Relaxed structures from a DFT study of SiH2Cl2 adsorbed on Mo(110), with half a layer of O in threefold hollows (2×1)

They can include metastable forms and reference structures, such as a clean host or a free molecule. Learned potentials proposed many of the starting structures, and made any amorphous part.

A slab (Cl2H2Mo64O8Si), relaxed in r2SCAN+rVV10 with the first 32 atoms held:
77
Lattice="10.8912 0 0 -3.6304 10.2683 0 0 0 29" pbc="T T F"
Mo 0.908 1.284 5
Mo 3.63 1.284 5
Mo 6.353 1.284 5
Mo 9.076 1.284 5
Mo 0 3.851 5
Mo 2.723 3.851 5
Mo 5.446 3.851 5
Mo 8.168 3.851 5
Mo -0.908 6.418 5
Mo 1.815 6.418 5
Mo 4.538 6.418 5
Mo 7.261 6.418 5
Mo -1.815 8.985 5
Mo 0.908 8.985 5
Mo 3.63 8.985 5
Mo 6.353 8.985 5
Mo 0 0 7.223
Mo 2.723 0 7.223
Mo 5.446 0 7.223
Mo 8.168 0 7.223
Mo -0.908 2.567 7.223
Mo 1.815 2.567 7.223
Mo 4.538 2.567 7.223
Mo 7.261 2.567 7.223
Mo -1.815 5.134 7.223
Mo 0.908 5.134 7.223
Mo 3.63 5.134 7.223
Mo 6.353 5.134 7.223
Mo -2.723 7.701 7.223
Mo 0 7.701 7.223
Mo 2.723 7.701 7.223
Mo 5.446 7.701 7.223
Mo 3.613 1.298 9.431
Mo 9.056 1.298 9.43
Mo 2.707 3.865 9.434
Mo 8.149 3.865 9.428
Mo 1.798 6.431 9.432
Mo 7.242 6.434 9.428
Mo 0.888 8.998 9.428
Mo 6.333 9.002 9.43
Mo 0.902 1.291 9.482
Mo 6.346 1.293 9.485
Mo -0.005 3.859 9.483
Mo 5.437 3.858 9.49
Mo -0.912 6.425 9.484
Mo 4.531 6.425 9.487
Mo -1.819 8.993 9.484
Mo 3.624 8.993 9.484
Mo 5.334 0.077 11.627
Mo 10.777 0.08 11.632
Mo 9.865 2.643 11.628
Mo 3.519 5.21 11.644
Mo 8.965 5.216 11.628
Mo 2.614 7.784 11.627
Mo 8.061 7.781 11.629
Mo 1.822 2.532 11.68
Mo 7.277 2.537 11.695
Mo 4.42 2.638 11.653
Mo 0.924 5.105 11.698
Mo 6.376 5.109 11.691
Mo 0.019 7.67 11.699
Mo 5.465 7.676 11.696
Mo -0.891 10.235 11.694
Mo 4.553 10.24 11.701
O 1.308 0.913 12.812
O 6.742 0.914 12.816
O 0.395 3.472 12.808
O 5.86 3.498 12.808
O -0.512 6.046 12.813
O 4.951 6.059 12.808
O -1.42 8.613 12.812
O 4.023 8.613 12.814
Cl 3.885 2.021 14.937
Cl 2.549 5.09 14.921
H 1.074 2.62 15.208
Si 2.353 3.182 15.658
H 2.503 3.259 17.12

A slab (Cl2H2Mo64O8Si), relaxed in r2SCAN+rVV10 with the first 32 atoms held:
77
Lattice="10.8912 0 0 -3.6304 10.2683 0 0 0 29" pbc="T T F"
Mo 0.908 1.284 5
Mo 3.63 1.284 5
Mo 6.353 1.284 5
Mo 9.076 1.284 5
Mo 0 3.851 5
Mo 2.723 3.851 5
Mo 5.446 3.851 5
Mo 8.168 3.851 5
Mo -0.908 6.418 5
Mo 1.815 6.418 5
Mo 4.538 6.418 5
Mo 7.261 6.418 5
Mo -1.815 8.985 5
Mo 0.908 8.985 5
Mo 3.63 8.985 5
Mo 6.353 8.985 5
Mo 0 0 7.223
Mo 2.723 0 7.223
Mo 5.446 0 7.223
Mo 8.168 0 7.223
Mo -0.908 2.567 7.223
Mo 1.815 2.567 7.223
Mo 4.538 2.567 7.223
Mo 7.261 2.567 7.223
Mo -1.815 5.134 7.223
Mo 0.908 5.134 7.223
Mo 3.63 5.134 7.223
Mo 6.353 5.134 7.223
Mo -2.723 7.701 7.223
Mo 0 7.701 7.223
Mo 2.723 7.701 7.223
Mo 5.446 7.701 7.223
Mo 3.613 1.304 9.424
Mo 9.057 1.298 9.428
Mo 2.702 3.867 9.431
Mo 8.15 3.861 9.427
Mo 1.795 6.431 9.429
Mo 7.245 6.436 9.438
Mo 0.89 8.999 9.428
Mo 6.341 8.995 9.436
Mo 0.902 1.293 9.481
Mo 6.348 1.29 9.483
Mo -0.008 3.859 9.486
Mo 5.443 3.86 9.483
Mo -0.918 6.431 9.487
Mo 4.532 6.426 9.484
Mo -1.821 8.991 9.489
Mo 3.626 8.992 9.483
Mo 5.34 0.083 11.626
Mo 10.783 0.082 11.62
Mo 4.426 2.646 11.629
Mo 9.874 2.643 11.636
Mo 3.514 5.211 11.632
Mo 8.963 5.202 11.62
Mo 2.603 7.782 11.631
Mo 1.831 2.541 11.697
Mo 7.279 2.534 11.697
Mo 0.922 5.104 11.7
Mo 6.362 5.096 11.687
Mo 0.019 7.672 11.692
Mo 5.45 7.668 11.69
Mo 8.041 7.758 11.689
Mo -0.885 10.249 11.681
Mo 4.558 10.237 11.699
O 1.307 0.912 12.808
O 6.75 0.912 12.813
O 0.391 3.479 12.816
O 5.84 3.476 12.809
O -0.521 6.045 12.807
O 4.934 6.042 12.809
O 4.025 8.611 12.81
O -1.372 8.654 12.814
Cl 7.491 7.246 14.591
H -2.215 9.856 15.074
Cl -0.217 7.82 15.667
Si -2.128 8.512 15.656
H -2.641 8.436 17.035

A slab (Cl2H2Mo64O8Si), relaxed in r2SCAN+rVV10 with the first 32 atoms held:
77
Lattice="10.8912 0 0 -3.6304 10.2683 0 0 0 29" pbc="T T F"
Mo 0.908 1.284 5
Mo 3.63 1.284 5
Mo 6.353 1.284 5
Mo 9.076 1.284 5
Mo 0 3.851 5
Mo 2.723 3.851 5
Mo 5.446 3.851 5
Mo 8.168 3.851 5
Mo -0.908 6.418 5
Mo 1.815 6.418 5
Mo 4.538 6.418 5
Mo 7.261 6.418 5
Mo -1.815 8.985 5
Mo 0.908 8.985 5
Mo 3.63 8.985 5
Mo 6.353 8.985 5
Mo 0 0 7.223
Mo 2.723 0 7.223
Mo 5.446 0 7.223
Mo 8.168 0 7.223
Mo -0.908 2.567 7.223
Mo 1.815 2.567 7.223
Mo 4.538 2.567 7.223
Mo 7.261 2.567 7.223
Mo -1.815 5.134 7.223
Mo 0.908 5.134 7.223
Mo 3.63 5.134 7.223
Mo 6.353 5.134 7.223
Mo -2.723 7.701 7.223
Mo 0 7.701 7.223
Mo 2.723 7.701 7.223
Mo 5.446 7.701 7.223
Mo 3.613 1.296 9.427
Mo 9.056 1.303 9.426
Mo 2.709 3.871 9.436
Mo 8.156 3.868 9.427
Mo 1.788 6.438 9.449
Mo 7.241 6.43 9.399
Mo 6.339 8.999 9.42
Mo 0.899 1.296 9.48
Mo 6.353 1.298 9.481
Mo -0.001 3.863 9.488
Mo 5.443 3.855 9.479
Mo -0.917 6.412 9.469
Mo 4.528 6.431 9.482
Mo -1.812 8.989 9.475
Mo 0.905 9 9.459
Mo 3.617 8.997 9.506
Mo 10.764 0.093 11.62
Mo 4.432 2.6 11.633
Mo 9.878 2.642 11.63
Mo 8.93 5.243 11.582
Mo 3.506 5.258 11.64
Mo 8.075 7.774 11.602
Mo 5.294 0.098 11.677
Mo 7.279 2.518 11.684
Mo 1.832 2.559 11.7
Mo 0.919 5.113 11.698
Mo 6.383 5.084 11.681
Mo -0.007 7.718 11.734
Mo 2.671 7.709 11.708
Mo 5.493 7.664 11.666
Mo 4.559 10.228 11.682
Mo -0.946 10.265 11.674
O 1.289 0.942 12.806
O 6.805 0.928 12.82
O 0.386 3.49 12.819
O 5.825 3.462 12.795
O 4.979 6.027 12.804
O -1.475 8.645 12.814
O 4.16 8.607 12.824
O -0.452 6.005 13.072
Cl 1.419 8.589 13.664
Si -0.617 5.852 14.719
Cl 8.701 4.567 15.016
H 0.609 5.27 15.289
H -0.985 7.157 15.29

A slab (Cl2H2Mo64O8Si), relaxed in rev-vdW-DF2 with the first 32 atoms held:
77
Lattice="10.9054 0 0 -3.6351 10.2817 0 0 0 29.0377" pbc="T T F"
Mo 0.909 1.286 5.007
Mo 3.635 1.286 5.007
Mo 6.361 1.286 5.007
Mo 9.088 1.286 5.007
Mo 0 3.856 5.007
Mo 2.727 3.856 5.007
Mo 5.453 3.856 5.007
Mo 8.179 3.856 5.007
Mo -0.909 6.426 5.007
Mo 1.817 6.426 5.007
Mo 4.544 6.426 5.007
Mo 7.27 6.426 5.007
Mo -1.817 8.997 5.007
Mo 0.909 8.997 5.007
Mo 3.635 8.997 5.007
Mo 6.361 8.997 5.007
Mo 0 0 7.232
Mo 2.727 0 7.232
Mo 5.453 0 7.232
Mo 8.179 0 7.232
Mo -0.909 2.57 7.232
Mo 1.817 2.57 7.232
Mo 4.544 2.57 7.232
Mo 7.27 2.57 7.232
Mo -1.817 5.141 7.232
Mo 0.909 5.141 7.232
Mo 3.635 5.141 7.232
Mo 6.361 5.141 7.232
Mo -2.727 7.711 7.232
Mo 0 7.711 7.232
Mo 2.727 7.711 7.232
Mo 5.453 7.711 7.232
Mo 3.615 1.3 9.441
Mo 9.07 1.302 9.445
Mo 2.707 3.87 9.44
Mo 8.162 3.87 9.445
Mo 1.799 6.443 9.438
Mo 7.25 6.442 9.44
Mo 0.888 9.013 9.44
Mo 6.342 9.011 9.439
Mo 0.9 1.296 9.499
Mo 6.356 1.293 9.496
Mo -0.009 3.862 9.502
Mo 5.448 3.863 9.497
Mo -0.916 6.435 9.496
Mo 4.538 6.433 9.496
Mo -1.825 9.005 9.497
Mo 3.63 9.004 9.495
Mo 5.336 0.082 11.645
Mo 10.792 0.086 11.646
Mo 4.425 2.653 11.646
Mo 3.524 5.228 11.645
Mo 8.974 5.233 11.643
Mo 2.615 7.797 11.645
Mo 8.067 7.802 11.645
Mo 1.829 2.547 11.707
Mo 7.274 2.545 11.702
Mo 9.88 2.649 11.673
Mo 0.926 5.121 11.7
Mo 6.37 5.117 11.704
Mo 0.011 7.69 11.706
Mo 5.465 7.686 11.707
Mo -0.901 10.259 11.71
Mo 4.552 10.254 11.701
O 1.307 0.919 12.841
O 6.759 0.911 12.83
O 0.424 3.506 12.84
O 5.85 3.484 12.831
O -0.492 6.058 12.835
O 4.947 6.059 12.838
O -1.418 8.628 12.839
O 4.037 8.627 12.836
Cl 9.023 2.294 14.889
Cl 7.862 5.444 15.038
H -0.248 4.672 15.288
Si 9.336 4.168 15.715
H 9.175 4.028 17.181

A slab (Cl2H2Mo64O8Si), relaxed in vdW-DF2 with the first 32 atoms held:
77
Lattice="11.1831 0 0 -3.7277 10.5435 0 0 0 29.7772" pbc="T T F"
Mo 0.932 1.318 5.134
Mo 3.727 1.318 5.134
Mo 6.523 1.318 5.134
Mo 9.319 1.318 5.134
Mo 0 3.954 5.134
Mo 2.796 3.954 5.134
Mo 5.592 3.954 5.134
Mo 8.387 3.954 5.134
Mo -0.932 6.59 5.134
Mo 1.864 6.59 5.134
Mo 4.66 6.59 5.134
Mo 7.456 6.59 5.134
Mo -1.864 9.226 5.134
Mo 0.932 9.226 5.134
Mo 3.727 9.226 5.134
Mo 6.523 9.226 5.134
Mo 0 0 7.417
Mo 2.796 0 7.417
Mo 5.592 0 7.417
Mo 8.387 0 7.417
Mo -0.932 2.636 7.417
Mo 1.864 2.636 7.417
Mo 4.66 2.636 7.417
Mo 7.456 2.636 7.417
Mo -1.864 5.272 7.417
Mo 0.932 5.272 7.417
Mo 3.727 5.272 7.417
Mo 6.523 5.272 7.417
Mo -2.796 7.907 7.417
Mo 0 7.907 7.417
Mo 2.796 7.907 7.417
Mo 5.592 7.907 7.417
Mo 0.928 1.327 9.741
Mo 3.706 1.334 9.683
Mo 6.521 1.326 9.74
Mo 9.299 1.334 9.683
Mo -0.005 3.96 9.743
Mo 2.775 3.97 9.683
Mo 5.59 3.962 9.74
Mo 8.368 3.97 9.683
Mo -0.936 6.598 9.739
Mo 1.843 6.607 9.681
Mo 4.657 6.597 9.74
Mo 7.434 6.607 9.681
Mo -1.868 9.234 9.741
Mo 0.911 9.243 9.683
Mo 3.725 9.233 9.739
Mo 6.503 9.242 9.682
Mo 5.458 0.084 11.945
Mo 11.052 0.087 11.945
Mo 4.524 2.719 11.946
Mo 3.596 5.359 11.945
Mo 9.187 5.364 11.937
Mo 2.665 7.993 11.945
Mo 8.257 7.996 11.944
Mo 1.896 2.598 12.014
Mo 7.484 2.597 12.008
Mo 10.119 2.717 11.953
Mo 0.967 5.235 12.009
Mo 6.553 5.234 12.009
Mo 0.032 7.87 12.013
Mo 5.624 7.869 12.013
Mo -0.902 10.506 12.015
Mo 4.69 10.503 12.009
O 1.339 0.929 13.137
O 6.932 0.925 13.129
O 0.415 3.573 13.136
O 5.999 3.562 13.128
O -0.515 6.198 13.134
O 5.07 6.2 13.134
O -1.457 8.835 13.136
O 4.136 8.835 13.133
Cl 9.22 2.377 15.549
Cl 8.106 5.583 15.607
H -0.286 4.755 15.72
Si 9.613 4.299 16.26
H 9.559 4.252 17.727

A slab (Cl2H2Mo64O8Si), relaxed in rev-vdW-DF2 with the first 32 atoms held:
77
Lattice="10.9054 0 0 -3.6351 10.2817 0 0 0 29.0377" pbc="T T F"
Mo 0.909 1.286 5.007
Mo 3.635 1.286 5.007
Mo 6.361 1.286 5.007
Mo 9.088 1.286 5.007
Mo 0 3.856 5.007
Mo 2.727 3.856 5.007
Mo 5.453 3.856 5.007
Mo 8.179 3.856 5.007
Mo -0.909 6.426 5.007
Mo 1.817 6.426 5.007
Mo 4.544 6.426 5.007
Mo 7.27 6.426 5.007
Mo -1.817 8.997 5.007
Mo 0.909 8.997 5.007
Mo 3.635 8.997 5.007
Mo 6.361 8.997 5.007
Mo 0 0 7.232
Mo 2.727 0 7.232
Mo 5.453 0 7.232
Mo 8.179 0 7.232
Mo -0.909 2.57 7.232
Mo 1.817 2.57 7.232
Mo 4.544 2.57 7.232
Mo 7.27 2.57 7.232
Mo -1.817 5.141 7.232
Mo 0.909 5.141 7.232
Mo 3.635 5.141 7.232
Mo 6.361 5.141 7.232
Mo -2.727 7.711 7.232
Mo 0 7.711 7.232
Mo 2.727 7.711 7.232
Mo 5.453 7.711 7.232
Mo 3.617 1.299 9.438
Mo 9.067 1.305 9.437
Mo 2.71 3.878 9.448
Mo 8.165 3.874 9.437
Mo 7.25 6.438 9.41
Mo 6.346 9.012 9.43
Mo 0.899 1.297 9.492
Mo 6.359 1.299 9.492
Mo -0.003 3.868 9.5
Mo 5.447 3.86 9.492
Mo -0.917 6.422 9.481
Mo 1.789 6.447 9.46
Mo 4.531 6.439 9.495
Mo -1.814 8.999 9.486
Mo 0.906 9.012 9.47
Mo 3.619 9.009 9.517
Mo 10.774 0.099 11.636
Mo 4.432 2.613 11.648
Mo 9.884 2.652 11.642
Mo 8.941 5.252 11.6
Mo 8.081 7.79 11.616
Mo 2.681 0.001 11.684
Mo 5.3 0.103 11.697
Mo 7.278 2.527 11.694
Mo 1.824 2.568 11.711
Mo 0.913 5.126 11.712
Mo 6.386 5.097 11.691
Mo 3.51 5.267 11.659
Mo -0.017 7.731 11.744
Mo 2.673 7.727 11.717
Mo 5.494 7.679 11.677
Mo 4.555 10.248 11.691
O 1.294 0.945 12.831
O 6.816 0.933 12.846
O 0.389 3.496 12.844
O 5.837 3.47 12.82
O 4.991 6.038 12.829
O 4.168 8.621 12.846
O -1.476 8.657 12.839
O -0.453 6.016 13.093
Cl 1.422 8.608 13.673
Si -0.627 5.86 14.757
Cl 8.657 4.612 15.043
H 0.588 5.232 15.323
H -0.962 7.185 15.326

A slab (Cl2H2Mo64O8Si), relaxed in vdW-DF2 with the first 32 atoms held:
77
Lattice="11.1831 0 0 -3.7277 10.5435 0 0 0 29.7772" pbc="T T F"
Mo 0.932 1.318 5.134
Mo 3.727 1.318 5.134
Mo 6.523 1.318 5.134
Mo 9.319 1.318 5.134
Mo 0 3.954 5.134
Mo 2.796 3.954 5.134
Mo 5.592 3.954 5.134
Mo 8.387 3.954 5.134
Mo -0.932 6.59 5.134
Mo 1.864 6.59 5.134
Mo 4.66 6.59 5.134
Mo 7.456 6.59 5.134
Mo -1.864 9.226 5.134
Mo 0.932 9.226 5.134
Mo 3.727 9.226 5.134
Mo 6.523 9.226 5.134
Mo 0 0 7.417
Mo 2.796 0 7.417
Mo 5.592 0 7.417
Mo 8.387 0 7.417
Mo -0.932 2.636 7.417
Mo 1.864 2.636 7.417
Mo 4.66 2.636 7.417
Mo 7.456 2.636 7.417
Mo -1.864 5.272 7.417
Mo 0.932 5.272 7.417
Mo 3.727 5.272 7.417
Mo 6.523 5.272 7.417
Mo -2.796 7.907 7.417
Mo 0 7.907 7.417
Mo 2.796 7.907 7.417
Mo 5.592 7.907 7.417
Mo 7.432 6.603 9.647
Mo 0.927 1.331 9.733
Mo 3.707 1.331 9.674
Mo 6.523 1.331 9.738
Mo 9.297 1.341 9.675
Mo 0.002 3.967 9.745
Mo 2.783 3.978 9.694
Mo 5.59 3.957 9.734
Mo 8.375 3.973 9.678
Mo -0.935 6.587 9.728
Mo 1.832 6.613 9.701
Mo 4.649 6.607 9.737
Mo -1.857 9.228 9.728
Mo 0.934 9.241 9.718
Mo 6.511 9.242 9.672
Mo 3.718 9.237 9.761
Mo 11.032 0.106 11.929
Mo 10.128 2.71 11.941
Mo 9.147 5.39 11.896
Mo 8.278 7.974 11.913
Mo 5.414 0.125 11.989
Mo 1.896 2.621 12.012
Mo 7.493 2.584 12.001
Mo 4.542 2.658 11.951
Mo 0.943 5.243 12.017
Mo 6.565 5.214 11.992
Mo 3.575 5.425 11.955
Mo 0.006 7.911 12.046
Mo 2.724 7.9 12.033
Mo 5.656 7.864 11.977
Mo -0.958 10.528 11.983
Mo 4.694 10.497 11.992
O 6.994 0.948 13.137
O 1.333 0.955 13.123
O 5.973 3.546 13.113
O 0.4 3.567 13.139
O 5.123 6.179 13.125
O 4.276 8.834 13.138
O -1.515 8.86 13.128
O -0.487 6.142 13.439
Cl 1.477 8.784 14.094
Si -0.608 6.044 15.121
Cl 9.012 4.722 15.543
H 0.641 5.499 15.67
H -0.985 7.356 15.658
